Monoclinic CsK2InF4 from first principles

This crystal was derived from Cs3TlF4 (R3m; itself a constructed crystal) by replacing Tl by In, then replacing 66.7% of the Cs by K in an ordered pattern.

VASP relaxed the cell in r2SCAN, with PBE PAW potentials (F, K_sv, In_d, Cs_sv), a 520 eV cutoff, Gaussian smearing of 0.02 eV. A copy was also relaxed with the hybrid HSE06 (VASP).

Computing times, on virtual CPUs of a shared Intel Xeon server
Method | k-points | One run
r2SCAN (VASP) | 4×4×4 | not given
SCAN (GPAW) | 4×4×4 | 4.7 min on 2 CPUs
DD-r2SCANH (VASP) | 3×3×3 | not given
HSE06 (VASP) | 3×3×3 | not given
One run is the wall time to compute the 8-atom cell from scratch, at fixed geometry with those k-points, plus any analysis of its bands, orbitals and charges, which differs between methods. One run of DD-r2SCANH (VASP) leaves out the run for its permittivity. Semilocal runs correct the energies, forces and stresses of HSE06 (VASP) for a coarse k-mesh, and a single run's time leaves them out.

The HSE06 k-mesh is coarse, which can put its gap about 0.05 eV off.

The crystal is monoclinic (Cm). Its primitive cell in JSON:
{"lattice_angstrom": [[3.9723, 2.251, 3.177], [-4.2038, 2.4271, 3.3417], [0.0367, -4.5656, 3.177]], "species": ["F", "F", "F", "F", "Cs", "K", "K", "In"], "fractional": [[0.1631, 0.1669, 0.1631], [0.6361, 0.0172, 0.6361], [0.6828, 0.7181, 0.0622], [0.0622, 0.7181, 0.6828], [0.1829, 0.6622, 0.1829], [0.1641, 0.1496, 0.6658], [0.6658, 0.1496, 0.1641], [0.6716, 0.6468, 0.6716]]}

At 0 K, PBEsol in the program GPAW finds no imaginary vibration at the zone centre, though the machine-learned potential PET-MAD-S 1.6+D3(BJ) finds it unstable, with imaginary vibration in a supercell of 64 atoms (down to 35i cm⁻¹). Its r2SCAN energy of mixing from Cs3InF4 and K3InF4 in the R3m structure is +33 meV/atom.

Method | Band gap (eV) | Formation energy (eV/atom) | Volume per atom (Å³) | Bulk modulus (GPa)
r2SCAN | 3.58 | −2.628 | 22.78 | 19
HSE06 | 3.98 | −2.487 | 23.68 | n/a

In r2SCAN the gap is indirect; the valence edge is mainly In s and F p. The hybrid DD-r2SCANH in the program VASP disagrees on the band gap, giving 5.78 eV. TASK in the program GPAW has no result, as it didn't converge within the allowed steps.